Relaxed structures from a DFT study of the (112)[1-10] symmetric tilt grain boundary in θ-CuAl2

They can include metastable forms and reference structures, such as a clean host or a free molecule. Learned potentials proposed many of the starting structures, and made any amorphous part.

One form of the boundary (92 Al and 46 Cu atoms), relaxed in r2SCAN:
138
Lattice="8.4873 0 0 0 9.7504 0 0 0 24.1369" pbc="T T T"
Al 3.14 3.576 0.326
Al 3.137 8.44 0.329
Al 7.368 0.029 1.098
Al 7.378 4.907 1.099
Al 4.458 1.262 1.736
Cu 5.246 3.65 1.738
Al 4.448 6.14 1.723
Al 1.788 1.19 1.802
Cu 1.02 3.611 1.786
Al 1.791 6.076 1.785
Cu 1.005 8.49 1.81
Cu 5.245 8.515 1.763
Al 7.377 2.37 2.412
Al 7.36 7.248 2.43
Al 3.146 3.818 3.126
Al 3.142 8.564 3.121
Al 5.964 5.005 3.65
Al 5.992 0.097 3.663
Al 0.312 4.82 3.818
Cu 1.032 2.393 3.919
Cu 1.023 7.232 3.923
Al 0.342 9.655 3.909
Cu 5.327 2.534 3.972
Cu 5.308 7.379 4.036
Al 3.204 1.308 4.52
Al 3.088 6.214 4.807
Al 7.389 1.788 5.193
Al 7.473 6.685 5.197
Al 4.142 3.881 5.669
Al 4.061 8.786 5.653
Cu 6.655 4.217 5.831
Cu 6.499 9.021 5.888
Cu 1.168 1.088 6.069
Al 1.029 3.529 6.1
Al 1.116 8.15 6.178
Al 5.282 6.26 6.77
Al 5.261 1.34 6.895
Cu 3.112 2.509 7.405
Cu 7.476 2.564 7.515
Cu 3.168 7.402 7.451
Cu 7.488 7.44 7.527
Al 2.465 5.062 7.643
Al 8.091 0.141 7.709
Al 8.183 5.094 7.712
Al 2.53 0.105 7.768
Al 5.357 3.846 8.255
Al 5.351 8.664 8.289
Al 1.088 2.462 8.951
Al 1.096 7.365 8.965
Cu 3.22 3.711 9.611
Al 4.008 6.167 9.636
Al 4.024 1.323 9.662
Al 6.687 1.344 9.698
Cu 7.477 3.743 9.68
Al 6.672 6.211 9.701
Cu 3.248 8.561 9.676
Cu 7.468 8.607 9.715
Al 1.111 0.144 10.345
Al 1.108 5.003 10.333
Al 5.348 3.653 11.076
Al 5.358 8.532 11.115
Cu 3.236 0.037 11.736
Al 2.469 2.469 11.737
Cu 3.227 4.901 11.718
Al 2.462 7.338 11.739
Cu 7.478 0.068 11.789
Al 8.245 2.502 11.771
Cu 7.475 4.93 11.77
Al 8.242 7.369 11.776
Al 5.351 1.31 12.397
Al 5.348 6.174 12.394
Al 1.109 4.843 13.167
Al 1.119 9.721 13.167
Cu 3.242 1.235 13.831
Al 4.039 3.611 13.791
Cu 3.242 6.101 13.806
Al 4.029 8.489 13.804
Cu 7.482 1.26 13.878
Al 6.696 3.675 13.854
Cu 7.468 6.14 13.854
Al 6.699 8.56 13.871
Al 1.128 2.503 14.498
Al 1.111 7.381 14.481
Al 5.345 1.186 15.189
Al 5.341 5.932 15.194
Al 2.523 4.746 15.718
Al 2.495 9.654 15.732
Al 8.175 4.931 15.886
Al 8.145 0.095 15.978
Cu 7.465 2.519 15.991
Cu 3.16 7.217 16.04
Cu 7.456 7.358 15.988
Cu 3.18 2.371 16.105
Al 5.283 8.443 16.588
Al 5.399 3.537 16.876
Al 1.014 3.065 17.266
Al 1.098 7.962 17.261
Al 4.426 0.964 17.722
Al 4.345 5.869 17.737
Cu 1.832 5.533 17.9
Cu 1.988 0.73 17.956
Cu 7.319 8.663 18.137
Al 7.371 1.6 18.246
Al 7.458 6.222 18.169
Al 3.205 3.49 18.838
Al 3.227 8.411 18.964
Cu 5.319 2.349 19.519
Cu 5.375 7.241 19.473
Cu 1 2.311 19.596
Cu 1.011 7.186 19.583
Al 6.022 4.689 19.712
Al 0.305 4.657 19.781
Al 0.396 9.61 19.777
Al 5.957 9.645 19.837
Al 3.131 5.904 20.324
Al 3.136 1.087 20.358
Al 7.391 2.386 21.033
Al 7.399 7.288 21.019
Cu 5.239 1.19 21.745
Al 4.479 3.583 21.704
Cu 1.011 6.008 21.748
Cu 5.267 6.039 21.679
Al 4.464 8.428 21.73
Cu 1.019 1.144 21.784
Al 1.816 3.539 21.769
Al 1.801 8.406 21.767
Al 7.379 4.748 22.401
Al 7.376 9.606 22.413
Al 3.139 6.098 23.144
Al 3.129 1.218 23.183
Al 0.245 2.382 23.844
Al 6.025 2.413 23.807
Cu 1.013 4.82 23.838
Cu 5.261 4.85 23.787
Al 0.242 7.248 23.839
Al 6.019 7.281 23.805
Cu 5.251 9.713 23.805
Cu 1.009 9.683 23.857

One form of the boundary (48 Al and 24 Cu atoms), relaxed in r2SCAN:
72
Lattice="8.4873 0 0 0 4.8752 0 0 0 25.3993" pbc="T T T"
Al 4.244 0.039 0.379
Al 1.341 1.222 1.041
Al 7.146 1.222 1.041
Cu 2.115 3.653 1.045
Cu 6.372 3.653 1.045
Al 4.244 2.391 1.694
Al 0 3.756 2.514
Al 2.837 0.041 3.112
Al 5.65 0.041 3.112
Cu 2.091 2.461 3.138
Cu 6.396 2.461 3.138
Al 0 1.21 3.891
Al 4.244 2.433 4.457
Cu 2.135 1.269 5.319
Cu 6.352 1.269 5.319
Al 1.388 3.727 5.303
Al 7.099 3.727 5.303
Al 4.244 4.805 5.452
Al 0 1.278 6.728
Cu 2.088 2.535 7.456
Cu 6.399 2.535 7.456
Al 2.795 0.14 7.581
Al 5.692 0.14 7.581
Al 0 3.822 8.108
Al 4.244 2.454 8.864
Al 1.331 1.306 9.597
Al 7.157 1.306 9.597
Cu 2.124 3.715 9.565
Cu 6.363 3.715 9.565
Al 4.244 0.113 10.26
Al 0 3.667 10.975
Cu 2.124 0.031 11.662
Cu 6.363 0.031 11.662
Al 2.892 2.472 11.653
Al 5.596 2.472 11.653
Al 0 1.288 12.332
Al 4.244 4.836 13.079
Cu 2.115 1.223 13.745
Cu 6.372 1.223 13.745
Al 1.341 3.653 13.74
Al 7.146 3.653 13.74
Al 4.244 2.484 14.394
Al 0 1.119 15.213
Cu 2.091 2.414 15.838
Cu 6.396 2.414 15.838
Al 2.837 4.834 15.812
Al 5.65 4.834 15.812
Al 0 3.665 16.591
Al 4.244 2.442 17.157
Al 1.388 1.149 18.003
Al 7.099 1.149 18.003
Cu 2.135 3.606 18.019
Cu 6.352 3.606 18.019
Al 4.244 0.07 18.151
Al 0 3.597 19.428
Cu 2.088 2.34 20.155
Cu 6.399 2.34 20.155
Al 2.795 4.735 20.281
Al 5.692 4.735 20.281
Al 0 1.053 20.808
Al 4.244 2.421 21.563
Cu 2.124 1.16 22.265
Cu 6.363 1.16 22.265
Al 1.331 3.569 22.297
Al 7.157 3.569 22.297
Al 4.244 4.763 22.96
Al 0 1.208 23.675
Al 2.892 2.403 24.353
Al 5.596 2.403 24.353
Cu 2.124 4.844 24.361
Cu 6.363 4.844 24.361
Al 0 3.587 25.031

One form of the boundary (48 Al and 24 Cu atoms), relaxed in r2SCAN:
72
Lattice="8.4873 0 0 0 4.8752 0 0 0 25.6786" pbc="T T T"
Al 4.244 2.511 0.694
Cu 2.109 1.251 1.408
Cu 6.378 1.251 1.408
Al 1.347 3.676 1.404
Al 7.14 3.676 1.404
Al 4.244 0.013 1.899
Al 0 1.332 2.886
Cu 2.068 0.014 3.509
Cu 6.42 0.014 3.509
Al 2.819 2.399 3.539
Al 5.668 2.399 3.539
Al 0 3.666 4.304
Al 4.244 4.472 4.47
Al 1.345 1.261 5.718
Al 7.142 1.261 5.718
Cu 2.162 3.673 5.718
Cu 6.325 3.673 5.718
Al 4.244 4.472 6.966
Al 0 3.666 7.133
Cu 2.068 0.014 7.928
Cu 6.42 0.014 7.928
Al 2.819 2.399 7.898
Al 5.668 2.399 7.898
Al 0 1.332 8.551
Al 4.244 0.013 9.538
Cu 2.109 1.251 10.029
Cu 6.378 1.251 10.029
Al 1.347 3.676 10.033
Al 7.14 3.676 10.033
Al 4.244 2.511 10.743
Al 0 1.186 11.448
Al 2.863 0 12.138
Al 5.624 0 12.138
Cu 2.101 2.438 12.138
Cu 6.386 2.438 12.138
Al 0 3.689 12.828
Al 4.244 2.364 13.533
Al 1.347 1.199 14.244
Al 7.14 1.199 14.244
Cu 2.109 3.624 14.247
Cu 6.378 3.624 14.247
Al 4.244 4.862 14.738
Al 0 3.543 15.725
Cu 2.068 4.861 16.348
Cu 6.42 4.861 16.348
Al 2.819 2.476 16.379
Al 5.668 2.476 16.379
Al 0 1.209 17.144
Al 4.244 0.403 17.31
Cu 2.162 1.202 18.558
Cu 6.325 1.202 18.558
Al 1.345 3.614 18.558
Al 7.142 3.614 18.558
Al 4.244 0.403 19.806
Al 0 1.209 19.972
Al 2.819 2.476 20.737
Al 5.668 2.476 20.737
Cu 2.068 4.861 20.767
Cu 6.42 4.861 20.767
Al 0 3.543 21.391
Al 4.244 4.862 22.378
Al 1.347 1.199 22.872
Al 7.14 1.199 22.872
Cu 2.109 3.624 22.869
Cu 6.378 3.624 22.869
Al 4.244 2.364 23.582
Al 0 3.689 24.288
Al 2.863 0 24.977
Al 5.624 0 24.977
Cu 2.101 2.438 24.977
Cu 6.386 2.438 24.977
Al 0 1.186 25.667

One form of the boundary (48 Al and 24 Cu atoms), relaxed in r2SCAN:
72
Lattice="8.4873 0 0 0 4.8752 0 0 0 25.7053" pbc="T T T"
Al 6.365 3.725 0.716
Al 0.755 0.028 1.405
Al 3.488 0.028 1.405
Cu 4.254 2.466 1.396
Cu 8.477 2.466 1.396
Al 6.365 1.213 2.086
Al 2.122 2.532 2.804
Cu 4.246 1.267 3.497
Cu 8.485 1.267 3.497
Al 5.017 3.725 3.497
Al 7.714 3.725 3.497
Al 2.122 0.006 4.087
Al 6.365 1.32 4.929
Al 0.613 2.485 5.567
Al 3.63 2.485 5.567
Cu 4.249 0.08 5.655
Cu 8.482 0.08 5.655
Al 6.365 3.674 6.228
Al 2.122 4.336 6.749
Cu 4.276 3.658 7.83
Cu 8.455 3.658 7.83
Al 0.734 1.297 8.051
Al 3.51 1.297 8.051
Al 6.365 4.512 8.826
Al 2.122 3.634 9.385
Cu 4.255 0 10.052
Cu 8.476 0 10.052
Al 5.01 2.432 10.073
Al 7.721 2.432 10.073
Al 2.122 1.261 10.715
Al 6.365 4.842 11.55
Cu 0.001 1.217 12.157
Cu 4.242 1.217 12.157
Al 0.769 3.651 12.151
Al 3.475 3.651 12.151
Al 6.365 2.485 12.843
Al 2.122 1.15 13.569
Cu 0.011 2.409 14.249
Cu 4.233 2.409 14.249
Al 4.999 4.847 14.257
Al 7.732 4.847 14.257
Al 2.122 3.662 14.939
Al 6.365 2.344 15.657
Al 0.773 1.151 16.35
Al 3.47 1.151 16.35
Cu 0.002 3.609 16.35
Cu 4.241 3.609 16.35
Al 6.365 4.869 16.94
Al 2.122 3.556 17.782
Al 4.857 2.39 18.42
Al 7.874 2.39 18.42
Cu 0.005 4.795 18.508
Cu 4.238 4.795 18.508
Al 2.122 1.201 19.08
Al 6.365 0.539 19.601
Cu 0.032 1.217 20.683
Cu 4.211 1.217 20.683
Al 4.978 3.578 20.904
Al 7.753 3.578 20.904
Al 2.122 0.363 21.679
Al 6.365 1.242 22.238
Cu 0.012 0 22.905
Cu 4.232 0 22.905
Al 0.766 2.443 22.926
Al 3.477 2.443 22.926
Al 6.365 3.614 23.568
Al 2.122 0.034 24.403
Al 5.013 1.224 25.004
Al 7.718 1.224 25.004
Cu 4.245 3.658 25.01
Cu 8.486 3.658 25.01
Al 2.122 2.39 25.696

One form of the boundary (108 Al and 54 Cu atoms), relaxed in r2SCAN:
162
Lattice="8.4873 0 0 0 9.7504 0 0 0 28.2934" pbc="T T T"
Al 6.593 1.849 0.22
Al 3.876 1.864 0.187
Cu 3.113 4.3 0.223
Cu 7.359 4.283 0.235
Al 3.886 6.741 0.222
Al 6.592 6.731 0.218
Cu 3.114 9.178 0.2
Cu 7.362 9.176 0.223
Al 1 3.023 0.862
Al 0.998 7.917 0.862
Al 5.24 4.371 1.636
Al 5.23 9.234 1.626
Al 2.34 0.681 2.279
Al 8.152 0.672 2.304
Cu 3.116 3.104 2.293
Cu 7.369 3.096 2.323
Al 8.139 5.544 2.311
Al 2.342 5.562 2.317
Cu 3.1 7.974 2.303
Cu 7.368 7.973 2.3
Al 5.242 1.852 2.901
Al 5.211 6.717 2.957
Al 1 3.19 3.68
Al 0.988 8.097 3.703
Al 3.913 4.387 4.311
Al 3.887 9.272 4.29
Al 6.603 9.27 4.321
Cu 3.106 1.888 4.416
Cu 7.389 1.887 4.439
Al 6.621 4.359 4.387
Cu 7.334 6.76 4.402
Cu 3.096 6.777 4.498
Al 0.951 5.543 5.112
Al 1.017 0.753 5.241
Al 5.221 1.676 5.623
Al 5.227 7.24 5.699
Al 2.23 3.286 6.204
Al 2.22 8.283 6.239
Al 7.94 8.017 6.36
Al 7.631 3.076 6.606
Cu 7.391 0.673 6.697
Cu 7.356 5.617 6.67
Al 5.12 4.246 6.789
Al 3.051 5.782 7.035
Al 3.22 0.743 7.423
Cu 1.088 1.947 7.92
Cu 1.054 6.926 7.943
Al 5.759 9.096 7.921
Cu 5.414 1.983 7.978
Cu 5.312 6.576 7.989
Al 0.691 4.506 8.154
Al 0.343 9.37 8.39
Cu 6.681 4.397 8.689
Al 3.269 3.261 8.84
Al 3.248 8.039 8.818
Al 7.499 1.874 9.449
Al 7.474 6.714 9.417
Al 4.645 0.641 10.126
Cu 5.391 7.937 10.107
Al 1.987 0.727 10.223
Cu 5.369 3.019 10.215
Cu 1.148 3.108 10.176
Al 4.676 5.484 10.166
Cu 1.132 7.942 10.198
Al 1.999 5.58 10.264
Al 7.472 9.267 10.843
Al 7.526 4.383 10.979
Al 3.26 3.008 11.649
Al 3.265 7.882 11.617
Cu 5.37 9.138 12.233
Al 6.15 1.822 12.284
Al 0.375 1.856 12.271
Cu 1.149 4.285 12.291
Cu 5.377 4.258 12.291
Al 0.338 6.719 12.283
Al 6.115 6.708 12.254
Cu 1.127 9.163 12.262
Al 3.254 0.648 12.949
Al 3.263 5.538 12.958
Al 7.499 4.198 13.734
Al 7.491 9.08 13.67
Cu 5.374 0.573 14.347
Al 4.611 7.886 14.334
Cu 1.125 0.574 14.37
Al 1.895 3.02 14.365
Al 4.601 3.009 14.369
Cu 1.128 5.467 14.382
Cu 5.374 5.45 14.37
Al 1.895 7.901 14.366
Al 7.489 1.833 15.009
Al 7.488 6.727 15.009
Al 3.257 0.517 15.772
Al 3.247 5.379 15.783
Cu 1.12 1.777 16.446
Cu 5.387 1.776 16.45
Cu 5.372 6.646 16.44
Al 6.147 9.069 16.426
Al 0.349 4.207 16.458
Al 6.145 4.188 16.464
Cu 1.118 6.655 16.47
Al 0.335 9.079 16.451
Al 3.245 7.899 17.048
Al 3.277 3.033 17.104
Al 7.499 1.653 17.85
Al 7.488 6.56 17.827
Al 4.6 0.478 18.437
Al 1.884 0.48 18.468
Cu 1.153 2.99 18.549
Al 1.866 5.391 18.534
Al 4.574 5.363 18.457
Cu 5.391 2.974 18.645
Cu 1.099 7.864 18.585
Cu 5.382 7.863 18.563
Al 7.536 4.207 19.259
Al 7.47 8.998 19.388
Al 3.26 2.511 19.846
Al 3.266 8.075 19.77
Al 6.267 1.468 20.386
Al 6.257 6.465 20.35
Al 0.547 1.734 20.507
Cu 1.131 4.133 20.817
Al 0.857 6.675 20.753
Cu 1.096 9.077 20.843
Al 3.367 5.504 20.936
Al 5.436 3.968 21.182
Al 5.268 9.007 21.57
Al 2.728 0.654 22.068
Cu 7.433 2.825 22.089
Cu 3.176 3.175 22.135
Cu 3.073 7.767 22.125
Cu 7.399 7.803 22.067
Al 7.797 5.244 22.301
Al 8.144 0.381 22.536
Cu 1.806 5.353 22.836
Al 5.239 1.711 22.965
Al 5.219 6.489 22.987
Al 1.013 3.037 23.563
Al 0.988 7.876 23.595
Cu 3.096 1.814 24.254
Cu 7.355 1.809 24.345
Al 3.811 4.267 24.313
Cu 7.339 6.643 24.323
Al 3.842 9.109 24.272
Al 6.488 4.171 24.41
Cu 3.118 6.731 24.362
Al 6.501 9.023 24.37
Al 1.015 0.484 24.989
Al 0.961 5.367 25.125
Al 5.222 1.869 25.764
Al 5.227 6.743 25.796
Cu 3.118 0.612 26.38
Cu 7.36 0.587 26.409
Al 2.372 3.043 26.401
Al 8.149 3.032 26.429
Cu 3.111 5.493 26.437
Cu 7.339 5.465 26.437
Al 2.337 7.929 26.431
Al 8.112 7.895 26.418
Al 5.225 4.212 27.105
Al 5.234 9.102 27.096
Al 0.997 0.67 27.816
Al 0.988 5.553 27.881

The boundary's supercell (92 Al and 46 Cu atoms), relaxed in r2SCAN:
138
Lattice="8.4873 4.8752 0 0 9.7504 0 0 0 24.1337" pbc="T T T"
Al 5.353 4.918 0.294
Al 5.346 9.796 0.312
Al 8.269 6.136 0.941
Al 8.28 11.024 0.932
Cu 3.223 3.623 1.007
Al 2.448 6.074 1.008
Cu 3.224 8.488 0.993
Cu 7.476 8.521 0.955
Al 2.443 10.956 0.997
Cu 7.477 13.401 0.957
Al 5.347 7.244 1.632
Al 5.356 12.135 1.641
Al 1.085 3.716 2.341
Al 1.099 8.707 2.319
Al 6.756 9.895 2.848
Al 6.727 4.977 2.866
Al 3.937 9.711 3.024
Cu 3.205 2.374 3.124
Al 3.871 4.8 3.106
Cu 3.202 7.28 3.129
Cu 7.404 7.383 3.182
Cu 7.412 12.29 3.237
Al 1.045 6.154 3.757
Al 1.134 1.404 4.046
Al 5.341 6.641 4.405
Al 5.24 11.593 4.399
Al 0.238 8.786 4.849
Al 0.005 3.904 4.874
Cu 5.963 9.111 4.98
Cu 6.294 4.141 5.106
Cu 3.082 5.974 5.282
Al 3.229 8.418 5.313
Al 3.107 3.295 5.372
Al 7.471 11.177 5.901
Al 7.444 6.209 6.123
Cu 1.042 2.55 6.631
Cu 1.154 7.398 6.619
Cu 5.257 7.458 6.716
Cu 5.256 12.33 6.722
Al 1.643 4.987 6.904
Al 4.651 5.023 6.893
Al 1.809 9.97 6.86
Al 4.552 9.992 6.914
Al 7.357 8.779 7.458
Al 7.405 13.536 7.475
Al 3.143 2.509 8.136
Al 3.171 7.344 8.148
Al 0.23 1.307 8.84
Cu 1.041 8.598 8.812
Cu 1.001 3.708 8.864
Cu 5.266 3.744 8.902
Al 0.235 6.207 8.861
Al 6.053 6.23 8.892
Cu 5.259 8.635 8.885
Al 6.071 11.103 8.893
Al 3.138 5.033 9.534
Al 3.14 9.92 9.532
Al 7.377 8.534 10.294
Al 7.397 13.407 10.292
Al 1.786 2.466 10.94
Cu 1.023 4.91 10.938
Al 1.778 7.352 10.935
Cu 1.017 9.786 10.918
Cu 5.264 4.935 10.976
Al 4.496 7.378 10.968
Cu 5.265 9.82 10.982
Al 4.489 12.25 10.972
Al 7.389 6.192 11.596
Al 7.393 11.061 11.6
Al 3.141 4.83 12.379
Al 3.134 9.708 12.361
Cu 1.01 1.224 13.024
Al 0.207 3.602 12.999
Cu 1.011 6.105 13.021
Al 0.219 8.49 13.008
Al 6.045 3.669 13.063
Cu 5.263 6.137 13.06
Al 6.039 8.552 13.075
Cu 5.264 11.002 13.074
Al 3.132 2.491 13.707
Al 3.14 7.382 13.698
Al 7.388 5.918 14.385
Al 7.402 10.91 14.408
Al 1.731 4.731 14.915
Al 1.76 9.648 14.933
Al 4.551 4.915 15.091
Cu 1.084 7.242 15.249
Cu 5.285 7.346 15.196
Al 4.616 9.825 15.173
Cu 5.282 12.252 15.191
Cu 1.075 2.336 15.304
Al 7.442 8.472 15.824
Al 7.354 13.221 16.113
Al 3.247 3.033 16.466
Al 3.147 7.984 16.472
Al 8.249 5.839 16.916
Al 8.482 10.722 16.941
Cu 2.524 5.515 17.047
Cu 2.193 10.484 17.172
Cu 5.405 8.652 17.349
Al 5.259 6.208 17.38
Al 5.38 11.331 17.439
Al 1.016 3.449 17.968
Al 1.043 8.417 18.19
Cu 7.333 7.228 18.686
Cu 7.445 12.076 18.698
Cu 3.232 2.296 18.788
Cu 3.23 7.168 18.783
Al 6.678 4.656 18.926
Al 3.935 4.633 18.981
Al 3.837 9.602 18.96
Al 6.845 9.638 18.97
Al 1.082 1.09 19.542
Al 1.13 5.847 19.525
Al 5.317 7.282 20.215
Al 5.345 12.117 20.203
Cu 7.446 6.028 20.878
Al 8.252 8.418 20.928
Cu 7.486 10.917 20.931
Al 8.258 13.319 20.907
Al 2.416 3.523 20.96
Cu 3.228 5.991 20.952
Al 2.434 8.395 20.959
Cu 3.222 10.882 20.969
Al 5.348 4.706 21.599
Al 5.349 9.592 21.601
Al 1.091 1.219 22.359
Al 1.11 6.091 22.361
Al 3.998 2.375 23.039
Cu 3.222 4.806 23.049
Cu 7.47 4.84 22.985
Al 3.991 7.248 23.035
Al 6.709 7.274 23.002
Cu 3.224 9.691 23.043
Cu 7.465 9.715 23.005
Al 6.701 12.159 23.007
Al 1.094 3.564 23.667
Al 1.099 8.434 23.663

The cleaved cell (92 Al and 46 Cu atoms), relaxed in r2SCAN:
138
Lattice="8.4873 4.8752 0 0 9.7504 0 0 0 37.1337" pbc="T T F"
Al 3.204 8.315 6.703
Al 3.199 3.479 7.148
Cu 3.196 6.04 7.341
Al 7.552 6.231 7.717
Al 7.321 11.1 7.714
Al 1.127 4.961 7.836
Al 5.255 4.966 7.869
Cu 1.131 7.434 7.965
Cu 5.268 7.441 7.976
Cu 1.138 2.536 8.096
Al 1.74 9.938 8.115
Al 4.647 9.94 8.141
Cu 5.261 12.29 8.107
Al 7.386 8.643 8.773
Al 7.493 13.517 8.764
Al 3.202 7.399 9.51
Al 3.204 2.406 9.643
Al 0.314 1.348 10.237
Cu 1.092 3.789 10.182
Cu 5.31 3.794 10.203
Al 0.34 6.224 10.196
Al 6.055 6.235 10.218
Cu 1.069 8.619 10.186
Cu 5.323 8.626 10.218
Al 6.08 11.106 10.256
Al 3.202 5.064 10.852
Al 3.196 9.831 10.89
Al 7.443 8.578 11.611
Al 7.44 13.451 11.612
Al 1.837 2.515 12.281
Cu 1.075 4.952 12.284
Cu 5.319 4.962 12.317
Al 1.849 7.39 12.268
Al 4.541 7.405 12.299
Cu 1.065 9.823 12.288
Cu 5.323 9.841 12.333
Al 4.56 12.287 12.304
Al 7.442 6.228 12.935
Al 7.441 11.098 12.939
Al 3.195 4.881 13.709
Al 3.19 9.722 13.706
Al 0.255 3.65 14.331
Al 0.27 8.532 14.347
Cu 1.067 1.269 14.373
Al 6.098 3.705 14.402
Cu 1.059 6.146 14.367
Cu 5.327 6.171 14.408
Al 6.084 8.586 14.417
Cu 5.315 11.038 14.423
Al 3.187 2.53 15.05
Al 3.193 7.405 15.063
Al 7.445 5.952 15.741
Al 7.451 10.957 15.757
Al 1.782 4.775 16.27
Al 1.817 9.681 16.284
Al 4.6 4.948 16.45
Al 4.653 9.861 16.533
Cu 5.326 12.283 16.547
Cu 1.134 2.365 16.645
Cu 1.128 7.278 16.608
Cu 5.34 7.372 16.557
Al 7.498 8.501 17.147
Al 7.402 13.268 17.439
Al 3.289 3.054 17.825
Al 3.202 7.982 17.824
Al 0.022 5.877 18.294
Al 8.321 5.877 18.276
Cu 2.542 5.522 18.439
Cu 2.274 10.495 18.533
Al 5.314 6.227 18.747
Cu 5.461 8.673 18.706
Al 5.428 11.358 18.808
Al 1.071 3.484 19.38
Al 1.094 8.432 19.537
Cu 7.394 7.242 20.067
Cu 7.496 12.094 20.082
Cu 3.29 2.313 20.173
Cu 3.291 7.186 20.161
Al 6.75 4.679 20.286
Al 3.899 9.619 20.344
Al 6.899 9.654 20.339
Al 3.986 4.658 20.363
Al 1.142 1.105 20.912
Al 1.184 5.895 20.893
Al 5.375 7.277 21.601
Al 5.401 12.118 21.591
Cu 7.507 6.035 22.259
Al 8.299 8.418 22.313
Cu 7.546 10.924 22.305
Al 8.309 13.319 22.295
Al 2.468 3.537 22.36
Cu 3.27 6.01 22.351
Al 2.489 8.414 22.358
Cu 3.269 10.896 22.373
Al 5.39 4.727 22.964
Al 5.393 9.598 22.963
Al 1.133 1.224 23.757
Al 1.149 6.103 23.765
Cu 3.241 4.807 24.441
Cu 7.519 4.829 24.356
Al 6.737 7.257 24.368
Cu 3.242 9.684 24.447
Cu 7.522 9.702 24.373
Al 6.74 12.136 24.368
Al 4 2.387 24.475
Al 3.994 7.261 24.471
Al 1.139 3.569 25.132
Al 1.141 8.449 25.131
Al 5.356 4.917 25.721
Al 5.356 9.789 25.719
Cu 7.494 8.449 26.444
Cu 7.496 13.329 26.436
Al 8.341 6.093 26.471
Al 8.339 10.968 26.48
Cu 3.222 3.63 26.584
Al 2.523 6.083 26.587
Cu 3.225 8.504 26.586
Al 2.527 10.958 26.591
Al 5.297 7.283 27.241
Al 5.296 12.162 27.24
Al 1.029 3.634 28.022
Al 1.03 8.507 28.022
Al 6.477 4.986 28.087
Al 6.467 9.861 28.088
Cu 3.244 2.376 28.822
Al 3.425 4.815 28.843
Cu 3.243 7.251 28.821
Cu 7.349 7.342 28.768
Cu 7.35 12.213 28.761
Al 3.419 9.689 28.852
Al 0.994 1.205 29.196
Al 0.995 6.081 29.199
Cu 5.355 3.708 29.836
Cu 5.352 8.584 29.841
Al 5.339 6.213 30.168
Al 5.336 11.089 30.174
Al 7.646 4.538 30.425
Al 7.637 9.428 30.43

The cleaved cell (92 Al and 46 Cu atoms), relaxed in r2SCAN:
138
Lattice="8.4873 4.8752 0 0 9.7504 0 0 0 37.1337" pbc="T T F"
Al 7.211 8.701 6.554
Al 3.2 3.694 6.982
Cu 7.426 13.564 7.101
Al 3.329 10.999 7.308
Al 7.46 6.276 7.375
Al 3.326 8.419 7.405
Cu 3.194 6.045 7.68
Al 7.362 11.1 7.684
Al 1.066 9.732 8.028
Al 1.107 4.862 8.078
Al 5.3 4.9 8.076
Cu 5.352 9.755 8.114
Cu 1.146 2.429 8.203
Cu 1.078 7.331 8.214
Cu 5.265 12.265 8.204
Cu 5.34 7.313 8.271
Al 7.382 8.481 9.214
Al 7.411 13.315 9.392
Al 3.181 2.496 9.8
Al 3.166 7.256 9.934
Al 0.315 1.279 10.424
Cu 1.048 3.708 10.425
Cu 1.1 8.595 10.424
Al 5.949 11.002 10.37
Cu 5.263 3.727 10.47
Al 0.266 6.15 10.452
Al 6.058 6.157 10.49
Cu 5.222 8.57 10.462
Al 3.164 9.897 11.113
Al 3.156 4.923 11.164
Al 7.388 8.532 11.911
Al 7.398 13.406 12.021
Al 1.806 2.469 12.534
Cu 1.029 4.901 12.543
Al 1.795 7.346 12.545
Cu 1.044 9.784 12.537
Cu 5.278 4.914 12.596
Al 4.52 7.359 12.57
Cu 5.278 9.801 12.569
Al 4.518 12.229 12.551
Al 7.406 6.183 13.188
Al 7.4 11.028 13.196
Al 3.153 4.825 13.983
Al 3.154 9.713 13.955
Cu 1.027 1.238 14.637
Al 0.224 3.614 14.607
Cu 1.032 6.11 14.629
Al 0.245 8.501 14.627
Al 6.062 3.669 14.681
Cu 5.279 6.14 14.679
Al 6.038 8.559 14.677
Cu 5.274 11.004 14.682
Al 3.147 2.483 15.34
Al 3.156 7.384 15.326
Al 7.406 5.911 16.011
Al 7.418 10.948 16.016
Al 1.74 4.746 16.538
Al 1.783 9.663 16.555
Al 4.569 4.925 16.725
Cu 5.298 7.348 16.824
Al 4.626 9.835 16.8
Cu 5.296 12.255 16.819
Cu 1.083 2.341 16.927
Cu 1.093 7.252 16.87
Al 7.455 8.487 17.379
Al 7.37 13.233 17.722
Al 3.257 3.031 18.092
Al 3.16 7.973 18.1
Al 8.254 5.852 18.555
Al 8.475 10.726 18.569
Cu 2.518 5.504 18.691
Cu 2.198 10.498 18.807
Al 5.285 6.209 19.023
Cu 5.441 8.655 18.979
Al 5.407 11.339 19.082
Al 1.021 3.453 19.616
Al 1.053 8.425 19.828
Cu 3.254 2.3 20.431
Cu 3.25 7.169 20.417
Cu 7.35 7.221 20.36
Cu 7.463 12.072 20.353
Al 3.95 4.641 20.626
Al 6.706 4.656 20.578
Al 3.844 9.603 20.584
Al 6.856 9.636 20.634
Al 1.09 1.098 21.187
Al 1.136 5.861 21.158
Al 5.325 7.269 21.883
Al 5.366 12.106 21.861
Cu 7.459 6.022 22.547
Al 2.423 3.525 22.618
Cu 3.227 5.99 22.594
Al 2.454 8.4 22.601
Al 8.264 8.408 22.616
Cu 3.229 10.886 22.605
Cu 7.503 10.902 22.599
Al 8.269 13.305 22.575
Al 5.348 4.715 23.276
Al 5.364 9.596 23.276
Al 1.099 1.205 24.021
Al 1.117 6.066 24.026
Cu 7.474 4.821 24.641
Al 3.979 2.372 24.711
Cu 3.215 4.796 24.69
Al 4.004 7.237 24.678
Al 6.731 7.25 24.705
Cu 3.234 9.686 24.663
Cu 7.489 9.684 24.69
Al 6.701 12.126 24.672
Al 1.107 8.427 25.28
Al 1.106 3.555 25.402
Al 5.342 4.848 26.108
Al 5.372 9.73 26.115
Cu 3.267 8.477 26.738
Cu 7.442 13.357 26.734
Cu 3.206 3.615 26.807
Al 8.226 6.048 26.78
Al 2.47 6.079 26.797
Cu 7.494 8.49 26.807
Al 2.471 10.922 26.783
Al 8.22 10.955 26.799
Al 5.348 7.171 27.372
Al 5.363 12.058 27.378
Al 1.111 8.524 27.961
Al 1.103 3.654 28.33
Cu 3.227 2.387 28.92
Al 3.904 4.931 28.907
Al 6.737 4.914 28.88
Cu 7.471 7.265 28.925
Al 3.996 9.798 28.857
Al 6.822 9.8 28.925
Cu 3.215 7.361 28.977
Cu 7.48 12.233 28.994
Al 1.11 6.081 29.346
Al 1.105 1.102 29.351
Al 5.377 7.738 30.029
Al 5.315 12.612 30.032
Al 0.948 8.459 30.58
